Relaxed surfaces of ZnGa28Fe3N32 (P3m1)

Miller indices refer to the conventional cell with roughly a = 12.7 Å, c = 5.2 Å. A slab's termination, or an adsorbate's site, needn't be the most stable one. Unless it was free, the lattice is the bulk crystal's, which may come from another functional.

A (10-10) slab (3 Fe, 28 Ga, 32 N and 1 Zn atoms, net moment 1.4 μB), relaxed in RPBE with the first 32 atoms held:
64
Lattice="5.2892 0 0 0 12.9687 0 0 0 23.5749" pbc="T T F"
N 1.995 3.254 5.833
N 2 6.484 5.84
N 1.995 9.714 5.833
N 2.026 0 5.903
Zn 0.108 0 6.044
Ga 0.173 3.242 6.11
Ga 0.179 6.484 6.1
Ga 0.173 9.727 6.11
Ga 2.649 1.641 6.651
Ga 2.625 4.865 6.662
N 4.613 4.877 6.734
Ga 2.625 8.104 6.662
N 4.613 8.092 6.734
Ga 2.649 11.328 6.651
N 4.603 1.681 6.767
N 4.603 11.288 6.767
Ga 5.281 1.63 8.633
Ga 0.001 4.861 8.649
N 1.996 4.863 8.648
Ga 0.001 8.108 8.649
N 1.996 8.105 8.648
Ga 5.281 11.339 8.633
N 1.991 1.618 8.653
N 1.991 11.35 8.653
Fe 2.65 0 9.58
N 4.632 0 9.595
Ga 2.652 3.237 9.586
N 4.641 3.248 9.601
Ga 2.652 6.484 9.587
N 4.643 6.484 9.59
Ga 2.652 9.731 9.586
N 4.641 9.72 9.601
Ga 0.011 0 11.459
N 2.005 0 11.499
Ga 0.004 3.243 11.469
N 1.995 3.242 11.483
Ga 0.015 6.484 11.463
N 2.009 6.484 11.492
Ga 0.004 9.725 11.469
N 1.995 9.727 11.483
Ga 2.674 1.632 12.376
N 4.658 1.618 12.401
Ga 2.674 4.851 12.379
N 4.658 4.869 12.402
Ga 2.674 8.117 12.379
N 4.658 8.1 12.402
Ga 2.674 11.337 12.376
N 4.658 11.35 12.401
N 1.967 1.605 14.34
Ga 5.231 1.597 14.331
N 1.967 4.884 14.335
Ga 5.231 4.888 14.334
N 1.967 8.085 14.335
Ga 5.231 8.081 14.334
N 1.967 11.364 14.34
Ga 5.231 11.371 14.331
Fe 2.674 3.244 14.912
Fe 2.674 9.725 14.912
Ga 2.793 0 15.011
Ga 2.793 6.484 15.016
N 4.419 3.242 15.086
N 4.419 9.726 15.086
N 4.635 0 15.218
N 4.635 6.484 15.222

A (10-10) slab (3 Fe, 28 Ga, 32 N and 1 Zn atoms, net moment 1.4 μB), relaxed in RPBE with the first 32 atoms held:
64
Lattice="5.2892 0 0 0 12.9687 0 0 0 23.5749" pbc="T T F"
N 4.617 0 5.85
N 4.616 6.484 5.862
N 4.401 3.243 5.986
Ga 2.773 6.484 6.05
N 4.401 9.725 5.986
Ga 2.776 0 6.052
Fe 2.654 3.243 6.152
Fe 2.654 9.725 6.152
N 1.948 1.603 6.728
Ga 5.211 1.597 6.741
N 1.946 4.885 6.735
Ga 5.21 4.885 6.748
N 1.946 8.083 6.735
Ga 5.21 8.084 6.748
N 1.948 11.366 6.728
Ga 5.211 11.372 6.741
Ga 2.652 1.627 8.68
N 4.643 1.621 8.668
Ga 2.655 4.86 8.675
N 4.643 4.856 8.682
Ga 2.655 8.108 8.675
N 4.643 8.113 8.682
Ga 2.652 11.342 8.68
N 4.643 11.348 8.668
Ga 0 0 9.611
N 1.998 0 9.604
Ga 0.004 3.244 9.614
N 1.996 3.241 9.611
Ga 0.001 6.484 9.61
N 1.997 6.484 9.609
Ga 0.004 9.725 9.614
N 1.996 9.727 9.611
Fe 2.637 0 11.508
N 4.638 0 11.485
Ga 2.649 3.239 11.521
N 4.643 3.242 11.48
Ga 2.648 6.484 11.516
N 4.644 6.484 11.484
Ga 2.649 9.73 11.521
N 4.643 9.727 11.48
Ga 0.008 1.615 12.42
N 2 1.606 12.422
Ga 0.03 4.86 12.383
N 2.011 4.863 12.421
Ga 0.03 8.108 12.383
N 2.011 8.105 12.421
Ga 0.008 11.354 12.42
N 2 11.363 12.422
N 4.624 1.678 14.296
N 4.637 4.877 14.316
N 4.637 8.091 14.316
N 4.624 11.29 14.296
Ga 2.672 1.638 14.431
Ga 2.653 4.864 14.417
Ga 2.653 8.105 14.417
Ga 2.672 11.331 14.431
Ga 0.194 3.244 14.94
Ga 0.201 6.484 14.947
Ga 0.194 9.725 14.94
Zn 0.128 0 15.024
N 2.046 0 15.178
N 2.014 3.255 15.234
N 2.021 6.484 15.224
N 2.014 9.714 15.234

A (10-10) slab with H added as an adsorbate (6 Fe, 56 Ga, 1 H, 64 N and 2 Zn atoms, net moment 1.9 μB), relaxed in RPBE with the first 64 atoms held:
129
Lattice="10.5784 0 0 0 12.9687 0 0 0 23.5749" pbc="T T F"
N 4.617 0 5.85
N 9.907 0 5.85
N 4.616 6.484 5.862
N 9.905 6.484 5.862
N 4.401 3.243 5.986
N 9.69 3.243 5.986
Ga 2.773 6.484 6.05
Ga 8.062 6.484 6.05
N 4.401 9.725 5.986
N 9.69 9.725 5.986
Ga 2.776 0 6.052
Ga 8.065 0 6.052
Fe 2.654 3.243 6.152
Fe 7.943 3.243 6.152
Fe 2.654 9.725 6.152
Fe 7.943 9.725 6.152
N 1.948 1.603 6.728
Ga 5.211 1.597 6.741
N 7.237 1.603 6.728
Ga 10.5 1.597 6.741
N 1.946 4.885 6.735
Ga 5.21 4.885 6.748
N 7.236 4.885 6.735
Ga 10.499 4.885 6.748
N 1.946 8.083 6.735
Ga 5.21 8.084 6.748
N 7.236 8.083 6.735
Ga 10.499 8.084 6.748
N 1.948 11.366 6.728
Ga 5.211 11.372 6.741
N 7.237 11.366 6.728
Ga 10.5 11.372 6.741
Ga 2.652 1.627 8.68
N 4.643 1.621 8.668
Ga 7.941 1.627 8.68
N 9.932 1.621 8.668
Ga 2.655 4.86 8.675
N 4.643 4.856 8.682
Ga 7.944 4.86 8.675
N 9.932 4.856 8.682
Ga 2.655 8.108 8.675
N 4.643 8.113 8.682
Ga 7.944 8.108 8.675
N 9.932 8.113 8.682
Ga 2.652 11.342 8.68
N 4.643 11.348 8.668
Ga 7.941 11.342 8.68
N 9.932 11.348 8.668
Ga 0 0 9.611
N 1.998 0 9.604
Ga 5.289 0 9.611
N 7.287 0 9.604
Ga 0.004 3.244 9.614
N 1.996 3.241 9.611
Ga 5.294 3.244 9.614
N 7.286 3.241 9.611
Ga 0.001 6.484 9.61
N 1.997 6.484 9.609
Ga 5.291 6.484 9.61
N 7.286 6.484 9.609
Ga 0.004 9.725 9.614
N 1.996 9.727 9.611
Ga 5.294 9.725 9.614
N 7.286 9.727 9.611
Fe 2.646 0 11.515
N 4.641 0 11.487
Fe 7.927 0 11.513
N 9.934 0 11.486
Ga 2.648 3.239 11.519
N 4.641 3.242 11.481
Ga 7.935 3.237 11.521
N 9.931 3.246 11.478
Ga 2.647 6.484 11.519
N 4.643 6.484 11.485
Ga 7.935 6.484 11.515
N 9.933 6.484 11.484
Ga 2.648 9.73 11.519
N 4.641 9.727 11.481
Ga 7.935 9.731 11.521
N 9.931 9.723 11.478
Ga 0.006 1.621 12.41
N 1.998 1.616 12.444
Ga 5.309 1.616 12.416
N 7.292 1.612 12.424
Ga 0.03 4.862 12.382
N 2.011 4.862 12.428
Ga 5.318 4.86 12.383
N 7.299 4.864 12.421
Ga 0.03 8.107 12.382
N 2.011 8.107 12.428
Ga 5.318 8.108 12.383
N 7.299 8.105 12.421
Ga 0.006 11.348 12.41
N 1.998 11.353 12.444
Ga 5.309 11.353 12.416
N 7.292 11.356 12.424
N 4.622 1.67 14.295
N 9.92 1.684 14.29
N 4.636 4.876 14.318
N 9.925 4.878 14.315
N 4.636 8.093 14.318
N 9.925 8.091 14.315
N 4.622 11.299 14.295
N 9.92 11.284 14.29
Ga 7.959 1.621 14.444
Ga 2.676 1.674 14.377
Ga 2.653 4.865 14.426
Ga 7.938 4.862 14.414
Ga 2.653 8.104 14.426
Ga 7.938 8.107 14.414
Ga 2.676 11.294 14.377
Ga 7.959 11.347 14.444
Ga 0.193 3.249 14.939
Ga 5.484 3.239 14.937
Ga 0.199 6.484 14.948
Ga 5.491 6.484 14.947
Ga 0.193 9.719 14.939
Ga 5.484 9.73 14.937
Zn 0.092 0 14.99
Zn 5.478 0 15.005
N 2.064 0 15.227
N 7.375 0 15.233
N 7.304 3.252 15.231
N 2.018 6.484 15.235
N 7.311 6.484 15.224
N 7.304 9.716 15.231
N 2.014 3.25 15.255
N 2.014 9.719 15.255
H 2.345 0 16.213

A (10-10) slab with Cl added as an adsorbate (1 Cl, 6 Fe, 56 Ga, 64 N and 2 Zn atoms, net moment 4.3 μB), relaxed in RPBE with the first 64 atoms held:
129
Lattice="10.5784 0 0 0 12.9687 0 0 0 23.5749" pbc="T T F"
N 1.995 3.254 5.833
N 7.284 3.254 5.833
N 2 6.484 5.84
N 7.289 6.484 5.84
N 1.995 9.714 5.833
N 7.284 9.714 5.833
N 2.026 0 5.903
N 7.315 0 5.903
Zn 0.108 0 6.044
Zn 5.397 0 6.044
Ga 0.173 3.242 6.11
Ga 5.463 3.242 6.11
Ga 0.179 6.484 6.1
Ga 5.468 6.484 6.1
Ga 0.173 9.727 6.11
Ga 5.463 9.727 6.11
Ga 2.649 1.641 6.651
Ga 7.938 1.641 6.651
Ga 2.625 4.865 6.662
N 4.613 4.877 6.734
Ga 7.914 4.865 6.662
N 9.902 4.877 6.734
Ga 2.625 8.104 6.662
N 4.613 8.092 6.734
Ga 7.914 8.104 6.662
N 9.902 8.092 6.734
Ga 2.649 11.328 6.651
Ga 7.938 11.328 6.651
N 4.603 1.681 6.767
N 9.893 1.681 6.767
N 4.603 11.288 6.767
N 9.893 11.288 6.767
Ga 5.281 1.63 8.633
Ga 10.57 1.63 8.633
Ga 0.001 4.861 8.649
N 1.996 4.863 8.648
Ga 5.291 4.861 8.649
N 7.285 4.863 8.648
Ga 0.001 8.108 8.649
N 1.996 8.105 8.648
Ga 5.291 8.108 8.649
N 7.285 8.105 8.648
Ga 5.281 11.339 8.633
Ga 10.57 11.339 8.633
N 1.991 1.618 8.653
N 7.281 1.618 8.653
N 1.991 11.35 8.653
N 7.281 11.35 8.653
Fe 2.65 0 9.58
N 4.632 0 9.595
Fe 7.939 0 9.58
N 9.921 0 9.595
Ga 2.652 3.237 9.586
N 4.641 3.248 9.601
Ga 7.942 3.237 9.586
N 9.931 3.248 9.601
Ga 2.652 6.484 9.587
N 4.643 6.484 9.59
Ga 7.941 6.484 9.587
N 9.932 6.484 9.59
Ga 2.652 9.731 9.586
N 4.641 9.72 9.601
Ga 7.942 9.731 9.586
N 9.931 9.72 9.601
Ga 0.007 0.003 11.463
N 2.005 0 11.49
Ga 5.303 0.003 11.461
N 7.299 0.005 11.493
Ga 0.003 3.244 11.469
N 1.997 3.242 11.479
Ga 5.299 3.244 11.47
N 7.29 3.242 11.481
Ga 0.011 6.482 11.465
N 2.007 6.485 11.489
Ga 5.307 6.482 11.464
N 7.299 6.482 11.492
Ga 0.004 9.725 11.47
N 1.996 9.728 11.48
Ga 5.295 9.725 11.469
N 7.286 9.728 11.481
Ga 2.682 1.633 12.371
N 4.661 1.62 12.397
Ga 7.956 1.642 12.399
N 9.944 1.623 12.395
Ga 7.956 4.845 12.399
Ga 2.681 4.853 12.374
N 4.661 4.868 12.398
N 9.943 4.865 12.396
Ga 2.674 8.116 12.376
N 4.658 8.101 12.398
Ga 7.964 8.115 12.378
N 9.948 8.101 12.399
Ga 2.675 11.337 12.374
Ga 7.964 11.339 12.375
N 4.659 11.351 12.396
N 9.949 11.35 12.397
N 1.977 1.605 14.324
Ga 5.261 1.604 14.331
Ga 10.529 1.6 14.323
N 7.259 1.662 14.329
N 7.259 4.827 14.325
N 1.977 4.884 14.321
Ga 5.261 4.882 14.333
Ga 10.529 4.886 14.326
N 1.969 8.09 14.336
Ga 5.238 8.075 14.328
N 7.261 8.078 14.332
Ga 10.512 8.077 14.336
N 1.969 11.36 14.339
Ga 5.238 11.378 14.326
N 7.261 11.372 14.335
Ga 10.512 11.376 14.334
Fe 2.659 3.243 14.916
Fe 2.675 9.726 14.91
Fe 7.959 9.726 14.912
Ga 2.804 0.003 15.007
Ga 8.071 0.039 14.979
Ga 8.071 6.446 14.985
Ga 2.804 6.482 15.011
N 4.385 3.243 15.054
N 9.776 3.243 15.052
N 4.414 9.727 15.076
N 9.706 9.727 15.079
N 4.641 0.004 15.206
N 9.913 0.006 15.199
N 4.642 6.481 15.211
N 9.914 6.479 15.203
Fe 7.984 3.245 15.323
Cl 7.122 3.249 17.356

A (10-10) slab with Cl added as an adsorbate (1 Cl, 6 Fe, 56 Ga, 64 N and 2 Zn atoms, net moment 4.7 μB), relaxed in RPBE with the first 64 atoms held:
129
Lattice="10.5784 0 0 0 12.9687 0 0 0 23.5749" pbc="T T F"
N 1.995 3.254 5.833
N 7.284 3.254 5.833
N 2 6.484 5.84
N 7.289 6.484 5.84
N 1.995 9.714 5.833
N 7.284 9.714 5.833
N 2.026 0 5.903
N 7.315 0 5.903
Zn 0.108 0 6.044
Zn 5.397 0 6.044
Ga 0.173 3.242 6.11
Ga 5.463 3.242 6.11
Ga 0.179 6.484 6.1
Ga 5.468 6.484 6.1
Ga 0.173 9.727 6.11
Ga 5.463 9.727 6.11
Ga 2.649 1.641 6.651
Ga 7.938 1.641 6.651
Ga 2.625 4.865 6.662
N 4.613 4.877 6.734
Ga 7.914 4.865 6.662
N 9.902 4.877 6.734
Ga 2.625 8.104 6.662
N 4.613 8.092 6.734
Ga 7.914 8.104 6.662
N 9.902 8.092 6.734
Ga 2.649 11.328 6.651
Ga 7.938 11.328 6.651
N 4.603 1.681 6.767
N 9.893 1.681 6.767
N 4.603 11.288 6.767
N 9.893 11.288 6.767
Ga 5.281 1.63 8.633
Ga 10.57 1.63 8.633
Ga 0.001 4.861 8.649
N 1.996 4.863 8.648
Ga 5.291 4.861 8.649
N 7.285 4.863 8.648
Ga 0.001 8.108 8.649
N 1.996 8.105 8.648
Ga 5.291 8.108 8.649
N 7.285 8.105 8.648
Ga 5.281 11.339 8.633
Ga 10.57 11.339 8.633
N 1.991 1.618 8.653
N 7.281 1.618 8.653
N 1.991 11.35 8.653
N 7.281 11.35 8.653
Fe 2.65 0 9.58
N 4.632 0 9.595
Fe 7.939 0 9.58
N 9.921 0 9.595
Ga 2.652 3.237 9.586
N 4.641 3.248 9.601
Ga 7.942 3.237 9.586
N 9.931 3.248 9.601
Ga 2.652 6.484 9.587
N 4.643 6.484 9.59
Ga 7.941 6.484 9.587
N 9.932 6.484 9.59
Ga 2.652 9.731 9.586
N 4.641 9.72 9.601
Ga 7.942 9.731 9.586
N 9.931 9.72 9.601
Ga 0.017 0.001 11.459
N 2.012 0.013 11.471
N 7.298 0.009 11.483
Ga 0.013 3.242 11.471
N 2.002 3.23 11.492
Ga 5.291 3.243 11.47
N 7.286 3.242 11.477
Ga 0.019 6.488 11.466
N 2.011 6.492 11.505
Ga 5.295 6.493 11.471
N 7.293 6.485 11.489
Ga 0.015 9.726 11.467
N 2.003 9.726 11.47
Ga 5.29 9.727 11.474
N 7.284 9.725 11.476
Ga 5.297 12.967 11.464
Ga 2.676 1.613 12.42
N 4.66 1.622 12.391
Ga 7.973 1.637 12.373
N 9.96 1.621 12.404
Ga 2.673 4.848 12.378
N 4.658 4.868 12.398
Ga 7.961 4.852 12.372
N 9.946 4.868 12.399
Ga 2.664 8.138 12.416
N 4.652 8.106 12.409
Ga 7.968 8.117 12.373
N 9.949 8.103 12.396
Ga 2.677 11.346 12.371
Ga 7.969 11.339 12.36
N 4.664 11.35 12.386
N 9.941 11.351 12.373
N 1.955 11.335 14.206
Ga 5.207 1.575 14.323
N 7.259 1.625 14.33
Ga 10.551 1.583 14.34
N 1.971 4.869 14.339
Ga 5.216 4.896 14.331
N 7.25 4.87 14.334
Ga 10.527 4.891 14.326
Ga 5.237 8.104 14.349
N 7.274 8.085 14.323
Ga 10.539 8.088 14.328
Ga 5.242 11.378 14.331
N 7.283 11.365 14.306
Ga 10.554 11.377 14.294
N 1.999 1.556 14.404
N 1.949 8.172 14.389
Fe 2.67 3.218 14.912
Fe 7.969 3.241 14.911
Fe 7.952 9.732 14.919
Ga 8.09 0.004 14.994
Ga 2.772 6.527 14.981
Ga 8.091 6.482 15.005
N 4.404 3.24 15.076
N 9.7 3.237 15.08
N 4.527 9.74 15.077
N 9.682 9.737 15.053
N 4.65 -0.001 15.195
N 4.614 6.492 15.203
N 9.928 6.484 15.214
Ga 2.765 12.836 15.24
N 9.923 12.962 15.192
Fe 2.695 9.84 15.251
Cl 2.295 11.492 17.188

A (10-10) slab (6 Fe, 56 Ga, 64 N and 2 Zn atoms, net moment 4.7 μB), relaxed in RPBE with the first 64 atoms held:
128
Lattice="10.5784 0 0 0 12.9687 0 0 0 23.5749" pbc="T T F"
N 1.995 3.254 5.833
N 7.284 3.254 5.833
N 2 6.484 5.84
N 7.289 6.484 5.84
N 1.995 9.714 5.833
N 7.284 9.714 5.833
N 2.026 0 5.903
N 7.315 0 5.903
Zn 0.108 0 6.044
Zn 5.397 0 6.044
Ga 0.173 3.242 6.11
Ga 5.463 3.242 6.11
Ga 0.179 6.484 6.1
Ga 5.468 6.484 6.1
Ga 0.173 9.727 6.11
Ga 5.463 9.727 6.11
Ga 2.649 1.641 6.651
Ga 7.938 1.641 6.651
Ga 2.625 4.865 6.662
N 4.613 4.877 6.734
Ga 7.914 4.865 6.662
N 9.902 4.877 6.734
Ga 2.625 8.104 6.662
N 4.613 8.092 6.734
Ga 7.914 8.104 6.662
N 9.902 8.092 6.734
Ga 2.649 11.328 6.651
Ga 7.938 11.328 6.651
N 4.603 1.681 6.767
N 9.893 1.681 6.767
N 4.603 11.288 6.767
N 9.893 11.288 6.767
Ga 5.281 1.63 8.633
Ga 10.57 1.63 8.633
Ga 0.001 4.861 8.649
N 1.996 4.863 8.648
Ga 5.291 4.861 8.649
N 7.285 4.863 8.648
Ga 0.001 8.108 8.649
N 1.996 8.105 8.648
Ga 5.291 8.108 8.649
N 7.285 8.105 8.648
Ga 5.281 11.339 8.633
Ga 10.57 11.339 8.633
N 1.991 1.618 8.653
N 7.281 1.618 8.653
N 1.991 11.35 8.653
N 7.281 11.35 8.653
Fe 2.65 0 9.58
N 4.632 0 9.595
Fe 7.939 0 9.58
N 9.921 0 9.595
Ga 2.652 3.237 9.586
N 4.641 3.248 9.601
Ga 7.942 3.237 9.586
N 9.931 3.248 9.601
Ga 2.652 6.484 9.587
N 4.643 6.484 9.59
Ga 7.941 6.484 9.587
N 9.932 6.484 9.59
Ga 2.652 9.731 9.586
N 4.641 9.72 9.601
Ga 7.942 9.731 9.586
N 9.931 9.72 9.601
Ga 0.006 0.006 11.465
Ga 5.302 0.002 11.459
N 7.298 0.003 11.496
Ga 0 3.244 11.476
N 1.993 3.241 11.48
Ga 5.297 3.244 11.469
N 7.29 3.242 11.487
Ga 0.011 6.479 11.468
N 2.006 6.486 11.487
Ga 5.306 6.483 11.462
N 7.299 6.483 11.492
Ga 0.005 9.725 11.469
N 1.997 9.727 11.48
Ga 5.293 9.725 11.469
N 7.284 9.728 11.479
N 2.003 12.966 11.489
Ga 2.679 1.63 12.369
N 4.656 1.618 12.389
Ga 7.961 1.634 12.39
N 9.948 1.621 12.412
Ga 2.678 4.854 12.371
N 4.656 4.869 12.391
Ga 7.96 4.852 12.391
N 9.947 4.867 12.413
Ga 2.673 8.116 12.374
N 4.658 8.1 12.4
Ga 7.966 8.118 12.375
N 9.949 8.101 12.4
Ga 2.674 11.337 12.372
Ga 7.966 11.335 12.372
N 9.949 11.349 12.398
N 4.659 11.351 12.398
N 2.003 1.592 14.322
Ga 5.239 1.598 14.318
N 7.227 1.641 14.339
N 7.226 4.848 14.335
N 2.003 4.895 14.319
Ga 5.238 4.888 14.319
N 1.97 8.092 14.333
Ga 5.242 8.077 14.329
N 7.264 8.081 14.325
Ga 10.515 8.079 14.336
N 1.969 11.357 14.336
Ga 5.242 11.375 14.327
N 7.264 11.368 14.329
Ga 10.515 11.373 14.334
Ga 10.557 1.605 14.354
Ga 10.557 4.879 14.356
Fe 2.663 3.243 14.92
Fe 2.679 9.725 14.908
Fe 7.962 9.725 14.91
Ga 8.077 0.029 14.965
Ga 2.813 6.492 15.009
Ga 8.077 6.456 14.97
Ga 2.813 12.96 15.005
N 4.402 3.243 15.071
Fe 8.049 3.244 15.101
N 9.883 3.242 15.122
N 4.42 9.726 15.081
N 9.71 9.726 15.085
N 9.916 0.003 15.206
N 4.65 6.486 15.226
N 9.916 6.481 15.211
N 4.649 12.967 15.221
